Relaxed structures: Fm-3m Cu(111) on I41md NbP(101)

14 cells of Cu(111) on 4 of NbP(101), with [2-31] along [010]; the film is strained by +2.7% and −0.1% in the plane and −0.7% along its normal. The learned potential PET-MAD placed the film on the substrate, for up to three pairs of terminations. DFT then relaxed up to 6 Å on each side of the interface, with the rest of the substrate held and the rest of the film rigid, and the same atoms of each slab alone.

The interface (Cu84Nb32P32), relaxed in r2SCAN+rVV10:
148
Lattice="-6.6686 0 0 0 -11.8763 0 0 0 38.4" pbc="T T F"
P -5.013 -10.108 7.342
P -1.679 -10.108 7.342
P -3.346 -4.17 7.342
P -0.012 -4.17 7.342
Nb -6.665 -6.245 8.546
Nb -3.331 -6.245 8.546
Nb -4.998 -0.307 8.546
Nb -1.664 -0.307 8.546
Nb -3.334 -9.576 9.191
Nb 0 -9.576 9.191
Nb -5.002 -3.638 9.191
Nb -1.667 -3.638 9.191
P -5 -7.706 9.694
P -1.666 -7.706 9.694
P -6.667 -1.768 9.694
P -3.333 -1.768 9.694
P -5.003 -10.895 10.579
P -1.668 -10.895 10.579
P -3.336 -4.957 10.579
P -0.001 -4.957 10.579
Nb -6.667 -7.276 11.608
Nb -3.333 -7.276 11.608
Nb -5 -1.338 11.608
Nb -1.666 -1.338 11.608
Nb -6.667 -10.465 12.42
Nb -3.333 -10.465 12.42
Nb -5 -4.527 12.42
Nb -1.665 -4.527 12.42
P -5.002 -8.643 12.945
P -1.667 -8.643 12.945
P -3.334 -2.705 12.945
P 0 -2.705 12.945
P -5.002 -11.846 13.745
P -1.667 -11.846 13.745
P -3.334 -5.908 13.745
P 0 -5.908 13.745
Nb -3.343 -8.199 14.832
Nb -0.007 -8.204 14.825
Nb -4.995 -2.27 14.805
Nb -1.657 -2.275 14.799
Nb -3.353 -11.393 15.609
Nb -0.017 -11.394 15.607
Nb -4.981 -5.475 15.624
Nb -1.65 -5.483 15.623
P -6.645 -3.642 16.138
P -3.314 -3.646 16.122
P -5.028 -9.563 16.165
P -1.684 -9.558 16.17
P -5.036 -0.907 16.923
P -1.692 -0.9 16.892
P -6.628 -6.851 16.969
P -3.317 -6.842 16.992
Nb -3.386 -9.132 18.022
Nb -4.939 -3.171 17.994
Nb -1.644 -3.159 17.962
Nb -0.037 -9.122 18.069
Nb -3.346 -0.526 18.706
Nb -0.079 -0.495 18.709
Nb -4.995 -6.381 18.814
Nb -1.581 -6.408 18.762
P -5.037 -10.658 19.176
P -1.762 -10.585 19.154
P -3.235 -4.594 19.203
P -6.62 -4.484 19.185
Cu -6.325 -2.566 20.643
Cu -2.745 -8.39 20.719
Cu -0.403 -7.743 20.816
Cu -5.108 -9.229 20.874
Cu -1.974 -3.491 20.906
Cu -3.903 -1.934 20.879
Cu -1.546 -0.958 20.917
Cu -3.237 -10.92 21.004
Cu -4.534 -4.349 21.026
Cu -0.727 -10.26 21.061
Cu -2.563 -5.947 21.138
Cu -5.537 -0.123 21.056
Cu -0.132 -5.344 21.184
Cu -4.769 -6.908 21.276
Cu -2.959 -0.63 22.948
Cu -0.488 -11.708 23.012
Cu -4.77 -10.76 23.027
Cu -2.325 -9.921 23.017
Cu -6.622 -9.067 23.012
Cu -1.893 -7.396 22.969
Cu -3.401 -3.186 23.008
Cu -1.022 -2.331 22.95
Cu -5.306 -1.552 22.994
Cu -4.212 -8.323 23.081
Cu -1.52 -4.837 23.105
Cu -5.827 -3.998 23.05
Cu -6.228 -6.592 23.16
Cu -3.901 -5.663 23.163
Cu -1.978 -11.37 25.03
Cu -2.454 -2.005 25.026
Cu -0.076 -1.188 25.049
Cu -4.373 -0.335 25.036
Cu -6.266 -10.513 25.054
Cu -3.85 -9.684 25.089
Cu -1.473 -8.794 25.052
Cu -5.754 -7.983 25.095
Cu -3.382 -7.116 25.07
Cu -1.035 -6.259 25.09
Cu -5.332 -5.391 25.119
Cu -2.936 -4.537 25.111
Cu -0.56 -3.69 25.079
Cu -4.834 -2.863 25.066
Cu -3.438 -11.048 27.102
Cu -1.056 -10.2 27.102
Cu -5.343 -9.351 27.102
Cu -2.962 -8.503 27.102
Cu -0.58 -7.655 27.102
Cu -4.867 -6.807 27.102
Cu -2.485 -5.958 27.102
Cu -0.104 -5.11 27.102
Cu -4.391 -4.262 27.102
Cu -2.009 -3.413 27.102
Cu -6.296 -2.565 27.102
Cu -3.914 -1.717 27.102
Cu -1.533 -0.869 27.102
Cu -5.82 -0.02 27.102
Cu -0.602 -11.596 29.119
Cu -4.889 -10.748 29.119
Cu -2.507 -9.9 29.119
Cu -0.126 -9.051 29.119
Cu -4.412 -8.203 29.119
Cu -2.031 -7.355 29.119
Cu -6.318 -6.506 29.119
Cu -3.936 -5.658 29.119
Cu -1.555 -4.81 29.119
Cu -5.841 -3.962 29.119
Cu -3.46 -3.113 29.119
Cu -1.078 -2.265 29.119
Cu -5.365 -1.417 29.119
Cu -2.983 -0.568 29.119
Cu -2.049 -11.303 31.125
Cu -6.336 -10.455 31.125
Cu -3.954 -9.606 31.125
Cu -1.573 -8.758 31.125
Cu -5.859 -7.91 31.125
Cu -3.478 -7.061 31.125
Cu -1.096 -6.213 31.125
Cu -5.383 -5.365 31.125
Cu -3.002 -4.516 31.125
Cu -0.62 -3.668 31.125
Cu -4.907 -2.82 31.125
Cu -2.525 -1.972 31.125
Cu -0.143 -1.123 31.125
Cu -4.431 -0.275 31.125

The strained slab of Fm-3m Cu(111) alone (Cu84), relaxed in r2SCAN+rVV10:
84
Lattice="-6.6686 0 0 0 -11.8763 0 0 0 24" pbc="T T F"
Cu -3.344 -11.1 6.969
Cu -0.962 -10.251 6.97
Cu -5.25 -9.402 6.969
Cu -2.867 -8.555 6.968
Cu -0.487 -7.702 6.967
Cu -4.773 -6.86 6.969
Cu -2.392 -6.008 6.969
Cu -0.009 -5.163 6.969
Cu -4.297 -4.313 6.968
Cu -1.915 -3.466 6.969
Cu -6.203 -2.618 6.968
Cu -3.821 -1.769 6.969
Cu -1.439 -0.92 6.968
Cu -5.725 -0.072 6.97
Cu -0.514 -11.649 8.978
Cu -4.802 -10.8 8.978
Cu -2.419 -9.953 8.979
Cu -0.038 -9.101 8.977
Cu -4.323 -8.256 8.978
Cu -1.944 -7.404 8.977
Cu -6.227 -6.56 8.977
Cu -3.849 -5.71 8.976
Cu -1.465 -4.863 8.977
Cu -5.754 -4.015 8.977
Cu -3.373 -3.167 8.977
Cu -0.992 -2.316 8.977
Cu -5.278 -1.47 8.977
Cu -2.897 -0.62 8.978
Cu -1.976 -11.348 10.994
Cu -6.265 -10.498 10.994
Cu -3.881 -9.652 10.994
Cu -1.501 -8.801 10.993
Cu -5.786 -7.955 10.994
Cu -3.405 -7.105 10.993
Cu -1.022 -6.258 10.993
Cu -5.31 -5.409 10.993
Cu -2.927 -4.562 10.993
Cu -0.547 -3.712 10.993
Cu -4.833 -2.865 10.993
Cu -2.453 -2.015 10.993
Cu -0.07 -1.168 10.994
Cu -4.359 -0.319 10.994
Cu -3.435 -11.048 13.01
Cu -1.054 -10.199 13.01
Cu -5.341 -9.351 13.01
Cu -2.959 -8.503 13.01
Cu -0.577 -7.655 13.01
Cu -4.864 -6.806 13.01
Cu -2.483 -5.958 13.01
Cu -0.101 -5.11 13.01
Cu -4.388 -4.261 13.01
Cu -2.006 -3.413 13.01
Cu -6.293 -2.565 13.01
Cu -3.912 -1.716 13.01
Cu -1.53 -0.868 13.01
Cu -5.817 -0.02 13.01
Cu -0.599 -11.596 15.026
Cu -4.886 -10.748 15.026
Cu -2.505 -9.899 15.026
Cu -0.123 -9.051 15.026
Cu -4.41 -8.203 15.026
Cu -2.028 -7.354 15.026
Cu -6.315 -6.506 15.026
Cu -3.934 -5.658 15.026
Cu -1.552 -4.809 15.026
Cu -5.839 -3.961 15.026
Cu -3.457 -3.113 15.026
Cu -1.076 -2.265 15.026
Cu -5.363 -1.416 15.026
Cu -2.981 -0.568 15.026
Cu -2.046 -11.303 17.033
Cu -6.333 -10.454 17.033
Cu -3.951 -9.606 17.033
Cu -1.57 -8.758 17.033
Cu -5.857 -7.909 17.033
Cu -3.475 -7.061 17.033
Cu -1.093 -6.213 17.033
Cu -5.38 -5.364 17.033
Cu -2.999 -4.516 17.033
Cu -0.617 -3.668 17.033
Cu -4.904 -2.819 17.033
Cu -2.522 -1.971 17.033
Cu -0.141 -1.123 17.033
Cu -4.428 -0.275 17.033

The interface (Cu84Nb32P32), relaxed in r2SCAN+rVV10:
148
Lattice="-6.6686 0 0 0 -11.8763 0 0 0 38.4" pbc="T T F"
Nb -3.335 -6.092 7.651
Nb 0 -6.092 7.651
Nb -5.002 -0.154 7.651
Nb -1.668 -0.154 7.651
Nb -6.666 -9.603 8.34
Nb -3.331 -9.603 8.34
Nb -4.998 -3.665 8.34
Nb -1.664 -3.665 8.34
P -5 -7.694 8.606
P -1.666 -7.694 8.606
P -6.667 -1.756 8.606
P -3.333 -1.756 8.606
P -5.001 -10.839 9.698
P -1.666 -10.839 9.698
P -6.668 -4.901 9.698
P -3.333 -4.901 9.698
Nb -6.667 -7.252 10.601
Nb -3.333 -7.252 10.601
Nb -5 -1.314 10.601
Nb -1.666 -1.314 10.601
Nb -6.667 -10.429 11.499
Nb -3.333 -10.429 11.499
Nb -5 -4.49 11.499
Nb -1.665 -4.49 11.499
P -5.002 -8.581 11.975
P -1.668 -8.581 11.975
P -3.335 -2.643 11.975
P 0 -2.643 11.975
P -5.002 -11.846 12.786
P -1.667 -11.846 12.786
P -3.334 -5.908 12.786
P 0 -5.908 12.786
Nb -3.334 -8.206 13.851
Nb 0 -8.206 13.851
Nb -5.002 -2.268 13.851
Nb -1.667 -2.268 13.851
Nb -5.008 -5.483 14.65
Nb -6.659 -11.41 14.661
Nb -3.328 -11.416 14.665
Nb -1.675 -5.479 14.651
P -4.998 -9.583 15.184
P -1.658 -9.583 15.185
P -3.341 -3.646 15.161
P -0.004 -3.65 15.156
P -3.338 -6.856 15.963
P -0.027 -6.851 15.979
P -4.987 -0.902 15.992
P -1.646 -0.892 15.987
Nb -5.023 -3.213 17.032
Nb -1.667 -3.189 17.011
Nb -3.33 -9.153 17.051
Nb -6.653 -9.144 17.061
Nb -5.013 -6.327 17.785
Nb -1.714 -6.363 17.855
Nb -3.288 -0.468 17.88
Nb -6.646 -0.446 17.883
P -3.337 -4.53 18.365
P -0.055 -4.53 18.425
P -4.954 -10.512 18.507
P -1.641 -10.488 18.474
P -6.655 -7.682 19.05
P -3.433 -7.804 19.072
P -4.948 -1.895 19.091
P -1.596 -1.937 19.112
Cu -5.249 -3.997 20.205
Cu -6.517 -10.626 20.348
Cu -0.472 -5.693 20.55
Cu -4.247 -11.607 20.586
Cu -4.875 -6.645 20.625
Cu -2.981 -4.875 20.602
Cu -1.853 -0.228 20.57
Cu -2.168 -9.746 20.657
Cu -4.526 -9.138 20.697
Cu -3.39 -2.21 20.707
Cu -6.312 -1.281 20.702
Cu -1.052 -3.334 20.762
Cu -2.373 -7.269 20.875
Cu -0.156 -8.278 21.075
Cu -4.509 -5.112 22.582
Cu -5.04 -2.568 22.57
Cu -1.148 -11.019 22.653
Cu -3.549 -10.254 22.706
Cu -4.027 -7.676 22.732
Cu -0.166 -4.278 22.732
Cu -2.63 -3.429 22.716
Cu -0.805 -1.712 22.742
Cu -3.129 -0.822 22.716
Cu -5.518 -0.045 22.698
Cu -5.876 -9.444 22.831
Cu -6.38 -6.753 22.805
Cu -2.078 -5.885 22.75
Cu -1.677 -8.542 22.865
Cu -3.6 -6.25 24.73
Cu -4.093 -3.723 24.699
Cu -6.455 -2.855 24.727
Cu -4.556 -1.201 24.726
Cu -0.263 -0.33 24.748
Cu -2.617 -11.365 24.751
Cu -4.995 -10.562 24.783
Cu -0.724 -9.69 24.787
Cu -3.142 -8.828 24.782
Cu -5.5 -7.967 24.778
Cu -1.218 -7.097 24.785
Cu -5.96 -5.393 24.777
Cu -1.682 -4.547 24.772
Cu -2.194 -2.027 24.762
Cu -4.103 -11.664 26.79
Cu -6.484 -10.816 26.79
Cu -2.197 -9.967 26.79
Cu -4.579 -9.119 26.79
Cu -0.292 -8.271 26.79
Cu -2.674 -7.423 26.79
Cu -5.055 -6.574 26.79
Cu -0.768 -5.726 26.79
Cu -3.15 -4.878 26.79
Cu -5.532 -4.029 26.79
Cu -1.244 -3.181 26.79
Cu -3.626 -2.333 26.79
Cu -6.008 -1.484 26.79
Cu -1.721 -0.636 26.79
Cu -1.266 -11.116 28.806
Cu -3.648 -10.268 28.806
Cu -6.03 -9.419 28.806
Cu -1.743 -8.571 28.806
Cu -4.125 -7.723 28.806
Cu -6.506 -6.874 28.806
Cu -2.219 -6.026 28.806
Cu -4.601 -5.178 28.806
Cu -0.314 -4.33 28.806
Cu -2.696 -3.481 28.806
Cu -5.077 -2.633 28.806
Cu -0.79 -1.785 28.806
Cu -3.172 -0.936 28.806
Cu -5.553 -0.088 28.806
Cu -2.713 -11.409 30.813
Cu -5.095 -10.561 30.813
Cu -0.808 -9.713 30.813
Cu -3.19 -8.864 30.813
Cu -5.571 -8.016 30.813
Cu -1.284 -7.168 30.813
Cu -3.666 -6.319 30.813
Cu -6.048 -5.471 30.813
Cu -1.761 -4.623 30.813
Cu -4.142 -3.775 30.813
Cu -6.524 -2.926 30.813
Cu -2.237 -2.078 30.813
Cu -4.619 -1.23 30.813
Cu -0.332 -0.381 30.813
